Relaxed surfaces of BaPd4Ga6 (P-6m2)

Miller indices refer to the conventional cell with roughly a = 7.4 Å, c = 4.2 Å. A slab's termination, or an adsorbate's site, needn't be the most stable one. Unless it was free, the lattice is the bulk crystal's, which may come from another functional.

A (10-10) slab (4 Ba, 24 Ga and 16 Pd atoms), relaxed in r2SCAN with the first 14 atoms held:
44
Lattice="7.39 0 0 0 8.3185 0 0 0 28.5999" pbc="T T F"
Pd 1.4 2.08 12.975
Pd 5.99 2.08 12.975
Pd 1.4 6.239 12.975
Pd 5.99 6.239 12.975
Ga 0 0 13.847
Ga 0 4.159 13.847
Ba 3.695 0 14.3
Ba 3.695 4.159 14.3
Ga 1.437 2.08 15.603
Ga 5.953 2.08 15.603
Ga 1.437 6.239 15.603
Ga 5.953 6.239 15.603
Pd 0 0 16.433
Pd 0 4.159 16.433
Ba 0 0 8.012
Ga 2.273 2.148 9.348
Ga 5.117 2.148 9.348
Ga 2.273 6.171 9.348
Ga 5.117 6.171 9.348
Pd 3.695 0 9.962
Pd 3.695 4.159 10.195
Pd 0 2.071 10.532
Pd 0 6.247 10.532
Ga 1.468 0 11.333
Ga 5.922 0 11.333
Ga 1.391 4.159 11.289
Ga 5.999 4.159 11.289
Ga 3.695 2.019 11.766
Ga 3.695 6.299 11.766
Pd 3.695 2.079 16.94
Pd 3.695 6.239 16.94
Ga 2.189 0 17.721
Ga 5.201 0 17.721
Ga 2.185 4.159 17.696
Ga 5.205 4.159 17.696
Ga 0 1.891 18.272
Ga 0 6.427 18.272
Pd 2.292 2.106 19.377
Pd 5.098 2.106 19.377
Pd 2.292 6.213 19.377
Pd 5.098 6.213 19.377
Ga 3.695 0 20.028
Ga 3.695 4.159 20.06
Ba 0 4.159 20.727

A (10-10) slab (2 Ba, 12 Ga and 8 Pd atoms), relaxed in r2SCAN with the first 8 atoms held:
22
Lattice="4.1592 0 0 0 7.39 0 0 0 27.2964" pbc="T T F"
Pd 2.08 2.295 11.671
Pd 2.08 5.095 11.671
Ga 0 3.695 12.543
Ba 0 0 12.996
Ga 2.08 2.258 14.3
Ga 2.08 5.132 14.3
Pd 0 3.695 15.13
Pd 2.08 0 15.647
Ga 2.08 1.47 8.089
Ga 2.08 5.92 8.089
Pd 0 0 8.765
Pd 2.08 3.695 9.207
Ga 0 2.268 10.004
Ga 0 5.122 10.004
Ga 2.08 0 10.484
Ga 0 1.486 16.404
Ga 0 5.904 16.404
Ga 2.08 3.695 16.789
Pd 2.08 1.418 18.112
Pd 2.08 5.972 18.112
Ga 0 0 18.771
Ba 0 3.695 19.347

A (11-20) slab (3 Ba, 18 Ga and 12 Pd atoms), relaxed in r2SCAN:
33
Lattice="4.1592 0 0 0 12.7999 0 0 0 26.1004" pbc="T T F"
Pd 2.08 4.989 7.909
Ga 0 3.484 8.076
Ga 2.08 7.465 8.217
Ba 0 0.003 9.14
Ga 0 5.933 9.259
Pd 2.08 2.627 9.365
Pd 0 8.507 9.491
Ga 2.08 10.119 9.47
Pd 2.08 5.125 10.754
Ga 0 3.447 10.871
Ga 2.08 7.734 10.946
Ga 2.08 1.318 11.565
Ga 0 9.965 11.608
Pd 2.08 11.572 11.639
Pd 0 2.138 13.05
Ga 2.08 3.793 13.05
Ba 0 6.352 13.05
Pd 2.08 9.136 13.05
Ga 0 12.402 13.05
Ga 2.08 1.318 14.535
Ga 0 9.965 14.493
Pd 2.08 11.572 14.461
Ga 0 3.447 15.229
Ga 2.08 7.734 15.155
Pd 2.08 5.125 15.347
Pd 0 8.507 16.61
Ga 2.08 10.119 16.63
Pd 2.08 2.627 16.736
Ga 0 5.933 16.841
Ba 0 0.003 16.961
Ga 2.08 7.465 17.883
Ga 0 3.484 18.025
Pd 2.08 4.989 18.192

A (20-21) slab (5 Ba, 30 Ga and 20 Pd atoms), relaxed in r2SCAN with the first 14 atoms held:
55
Lattice="7.39 0 0 3.695 10.4956 0 0 0 27.6226" pbc="T T F"
Pd 3.695 7.231 12.114
Ga 7.39 6.534 13.02
Pd 7.39 9.195 12.972
Ga 3.695 3.573 13.459
Ga 2.258 0.853 13.583
Ga 5.132 0.853 13.583
Ba 7.39 3.297 13.818
Pd 2.295 5.753 14.036
Pd 5.095 5.753 14.036
Ga 5.15 8.406 13.997
Ga 9.63 8.406 13.997
Pd 7.39 0.032 14.65
Pd 3.695 1.996 15.509
Ga 7.39 9.831 15.556
Ga 3.695 10.488 8.097
Pd 7.39 2.481 8.186
Ba 3.695 7.117 8.467
Ga 5.971 4.598 8.568
Ga 8.809 4.598 8.568
Ga 7.39 7.754 8.603
Ga 2.312 1.836 9
Ga 5.078 1.836 9
Pd 5.955 9.807 9.008
Pd 8.825 9.807 9.008
Pd 3.695 3.94 9.527
Pd 7.39 5.93 10.445
Ga 7.39 3.236 10.629
Ga 3.695 0.312 10.978
Ga 5.897 8.044 11.017
Ga 8.883 8.044 11.017
Ba 3.695 10.474 11.334
Ga 2.262 5.133 11.416
Ga 5.128 5.133 11.416
Pd 2.294 2.499 11.551
Pd 5.096 2.499 11.551
Ga 3.695 6.831 16.018
Ga 2.293 4.133 16.081
Ga 5.097 4.133 16.081
Ba 7.39 6.579 16.37
Ga 1.531 1.048 16.46
Ga 5.859 1.048 16.46
Pd 5.119 8.972 16.573
Pd 9.661 8.972 16.573
Pd 7.39 3.133 16.896
Pd 3.695 5.234 18.077
Ga 3.695 2.588 18.301
Ga 3.695 9.91 18.603
Ga 5.043 7.355 18.716
Ga 9.737 7.355 18.716
Ga 5.955 4.203 18.792
Ga 8.825 4.203 18.792
Pd 1.396 1.62 18.86
Pd 5.994 1.62 18.86
Pd 7.39 6.207 19.345
Ba 7.39 9.834 19.265

A (0001) slab (3 Ba, 18 Ga and 12 Pd atoms), relaxed in r2SCAN with the first 11 atoms held:
33
Lattice="7.39 0 0 -3.695 6.4 0 0 0 26.1981" pbc="T T F"
Ba 0 0 12.059
Ga 3.695 0.453 12.059
Ga 2.24 2.973 12.059
Ga 5.15 2.973 12.059
Pd 0 4.267 12.059
Pd 2.295 1.325 14.139
Pd 5.095 1.325 14.139
Ga 0 2.607 14.139
Pd 3.695 3.75 14.139
Ga -1.437 5.096 14.139
Ga 1.437 5.096 14.139
Ba 0 0 7.596
Ga 3.695 0.449 8.032
Ga 2.236 2.975 8.032
Ga 5.154 2.975 8.032
Pd 0 4.267 7.99
Ga 0 2.557 9.927
Ga -1.481 5.122 9.927
Ga 1.481 5.122 9.927
Pd 2.273 1.312 10.045
Pd 5.117 1.312 10.045
Pd 3.695 3.776 10.045
Pd 0 4.267 16.103
Ga 3.695 0.421 16.209
Ga 2.212 2.99 16.209
Ga 5.178 2.99 16.209
Ba 0 0 16.348
Pd 2.274 1.313 18.152
Pd 5.116 1.313 18.152
Pd 3.695 3.775 18.152
Ga 0 2.656 18.434
Ga -1.395 5.072 18.434
Ga 1.395 5.072 18.434

A (21-30) slab (5 Ba, 30 Ga and 20 Pd atoms), relaxed in r2SCAN with the first 22 atoms held:
55
Lattice="4.1592 0 0 0 19.5522 0 0 0 29.1244" pbc="T T F"
Pd 2.08 2.602 12.685
Ga 2.08 14.276 12.738
Ga 2.08 7.836 13.142
Ba 0 0 13.186
Pd 2.08 11.702 13.271
Ga 0 10.073 13.529
Pd 2.08 5.248 13.602
Ga 2.08 16.992 13.679
Ga 0 3.64 13.968
Pd 0 15.362 13.992
Ga 0 12.823 14.481
Pd 2.08 9.585 15.104
Ga 2.08 1.707 15.157
Ba 0 6.983 15.605
Ga 2.08 14.819 15.561
Pd 2.08 18.685 15.69
Ga 0 17.056 15.948
Pd 2.08 12.231 16.021
Ga 2.08 4.423 16.098
Pd 0 2.793 16.411
Ga 0 10.623 16.387
Ga 0 0.253 16.9
Ga 2.08 0.104 8.183
Pd 2.08 17.167 8.407
Ga 0 15.721 8.871
Ga 2.08 2.985 9.091
Pd 0 1.358 9.272
Ga 0 18.351 9.563
Pd 2.08 15.116 10.291
Ga 2.08 7.22 10.416
Ba 0 12.53 10.612
Ga 2.08 0.813 10.849
Pd 2.08 4.77 10.831
Ga 0 3.198 11.096
Pd 2.08 17.809 11.178
Ga 2.08 9.937 11.342
Pd 0 8.384 11.555
Ga 0 16.204 11.614
Ga 0 5.841 12.036
Ga 2.08 8.624 17.473
Pd 2.08 16.534 17.543
Ga 2.08 2.191 17.972
Pd 2.08 6.11 18.136
Ba 0 13.955 18.155
Ga 0 4.445 18.305
Ga 2.08 11.225 18.415
Pd 2.08 19.179 18.471
Ga 0 17.634 18.671
Pd 0 9.641 18.787
Ga 0 7.151 19.487
Pd 2.08 3.869 19.931
Ga 2.08 8.85 20.221
Ba 0 1.339 20.412
Pd 2.08 6.449 20.966
Ga 0 4.929 21.054

A (30-31) slab (6 Ba, 36 Ga and 24 Pd atoms), relaxed in r2SCAN with the first 24 atoms held:
66
Lattice="7.39 0 0 3.695 14.0233 0 0 0 27.1892" pbc="T T F"
Ba 0 0 11.696
Pd 7.39 9.349 11.696
Ga 5.953 11.578 11.907
Ga 8.827 11.578 11.907
Ga 7.39 6.741 12.224
Ga 5.15 8.759 12.847
Ga 9.63 8.759 12.847
Pd 3.695 10.963 13.105
Ga 3.695 3.908 13.191
Pd 2.295 6.156 13.365
Pd 5.095 6.156 13.365
Ba 7.39 3.701 13.595
Pd 7.39 13.05 13.595
Ga 2.258 1.256 13.805
Ga 5.132 1.256 13.805
Ga 7.39 10.442 14.122
Ga 5.15 12.46 14.745
Ga 9.63 12.46 14.745
Pd 7.39 0.641 15.004
Ga 3.695 7.608 15.09
Pd 5.095 9.857 15.263
Pd 9.685 9.857 15.263
Pd 3.695 2.727 15.493
Ba 7.39 7.402 15.493
Pd 7.383 2.09 8.103
Ga 1.514 4.176 8.284
Ga 5.867 4.182 8.286
Ga 3.695 13.62 8.506
Ga 2.271 1.432 9.089
Ga 5.106 1.433 9.085
Pd 3.69 3.574 9.292
Ba 3.693 10.295 9.542
Ga 7.393 10.856 9.575
Pd 5.953 12.974 9.562
Pd 8.826 12.977 9.556
Pd 7.391 5.637 9.803
Ga 5.949 7.78 10.036
Ga 8.832 7.779 10.037
Ga 7.387 3.059 10.469
Ga 2.288 5.102 10.917
Ga 5.105 5.1 10.914
Pd 3.696 7.321 11.18
Ga 3.697 0.247 11.32
Pd 2.293 2.499 11.517
Pd 5.092 2.498 11.514
Ga 2.289 4.938 15.636
Ga 5.102 4.939 15.637
Ga 3.697 0.04 16.102
Ga 1.561 1.937 16.577
Ga 5.829 1.936 16.579
Pd 7.391 4.085 16.656
Ga 3.693 11.191 17.057
Pd 5.104 13.41 17.185
Pd 9.679 13.408 17.187
Pd 3.695 6.4 17.384
Ga 2.354 8.597 17.632
Ga 5.037 8.594 17.63
Ba 7.39 11.032 17.599
Ga 3.698 3.88 18.092
Ga 5.953 5.536 18.285
Ga 8.827 5.536 18.286
Pd 7.391 7.593 18.491
Ga 7.391 0.859 18.743
Pd 1.418 3.012 18.838
Pd 5.978 3.012 18.839
Ba 3.697 0.868 19.42
